Relaxed structures: P2/c NiWO4(010) on P41212 TeO2(101)

1 cell of NiWO4(010) on 1 of TeO2(101), with [001] along [010]; the film is strained by −1.5% and −2.4% in the plane and +2.3% along its normal. The learned potential PET-MAD placed the film on the substrate, for up to three pairs of terminations. DFT then relaxed up to 6 Å on each side of the interface, with the rest of the substrate held and the rest of the film rigid, and the same atoms of each slab alone.

The strained slab of P2/c NiWO4(010) alone (16 Ni, 64 O and 16 W atoms), relaxed in r2SCAN+rVV10:
96
Lattice="4.7759 0 0 0 8.9761 0 0 0 35.84" pbc="T T F"
O 0.913 1.086 7.059
O 3.949 3.365 7.059
O 0.913 5.574 7.059
O 3.95 7.853 7.059
Ni 2.431 2.225 7.44
Ni 2.431 6.714 7.44
W 0.043 4.469 8.154
W 0.043 8.957 8.154
O 3.31 1.019 8.656
O 1.553 3.433 8.656
O 3.31 5.507 8.656
O 1.553 7.921 8.657
O 0.905 0.989 9.854
O 3.958 3.463 9.854
O 0.906 5.478 9.853
O 3.959 7.952 9.854
W 2.432 4.471 10.31
W 2.432 8.959 10.31
Ni 0.045 2.227 11.226
Ni 0.045 6.715 11.226
O 3.185 1.152 11.446
O 1.682 3.301 11.446
O 3.184 5.64 11.446
O 1.681 7.789 11.445
O 0.824 1.077 12.822
O 4.044 3.375 12.825
O 0.824 5.566 12.822
O 4.044 7.863 12.824
Ni 2.433 2.228 13.05
Ni 2.433 6.716 13.05
W 0.044 4.473 14.008
W 0.044 8.961 14.008
O 3.272 0.981 14.424
O 1.593 3.472 14.422
O 3.272 5.469 14.424
O 1.593 7.96 14.422
O 0.884 0.981 15.656
O 3.98 3.472 15.657
O 0.884 5.469 15.656
O 3.98 7.96 15.657
W 2.432 4.469 16.072
W 2.432 8.957 16.072
Ni 0.044 2.226 17.031
Ni 0.044 6.714 17.031
O 3.21 1.077 17.256
O 1.653 3.375 17.257
O 3.21 5.565 17.256
O 1.653 7.863 17.257
O 0.824 1.077 18.583
O 4.044 3.375 18.586
O 0.824 5.566 18.583
O 4.044 7.863 18.586
Ni 2.433 2.228 18.811
Ni 2.433 6.716 18.811
W 0.044 4.473 19.769
W 0.044 8.961 19.769
O 3.272 0.981 20.185
O 1.593 3.472 20.183
O 3.272 5.469 20.185
O 1.593 7.96 20.183
O 0.884 0.981 21.417
O 3.98 3.472 21.418
O 0.884 5.469 21.417
O 3.98 7.96 21.418
W 2.432 4.469 21.833
W 2.432 8.957 21.833
Ni 0.044 2.226 22.792
Ni 0.044 6.714 22.792
O 3.21 1.077 23.017
O 1.653 3.375 23.018
O 3.21 5.565 23.017
O 1.653 7.863 23.018
O 0.793 1.137 24.435
O 4.073 3.316 24.436
O 0.792 5.624 24.435
O 4.073 7.804 24.436
Ni 2.431 2.228 24.704
Ni 2.431 6.716 24.704
W 0.041 4.473 25.569
W 0.041 8.961 25.569
O 3.324 1 26.056
O 1.534 3.45 26.06
O 3.324 5.488 26.057
O 1.535 7.939 26.061
O 0.951 0.998 27.233
O 3.906 3.451 27.237
O 0.951 5.486 27.234
O 3.905 7.938 27.236
W 2.426 4.462 27.779
W 2.425 8.951 27.779
Ni 0.039 2.221 28.386
Ni 0.039 6.71 28.386
O 3.294 1.061 28.887
O 1.555 3.384 28.893
O 3.295 5.549 28.887
O 1.555 7.872 28.893
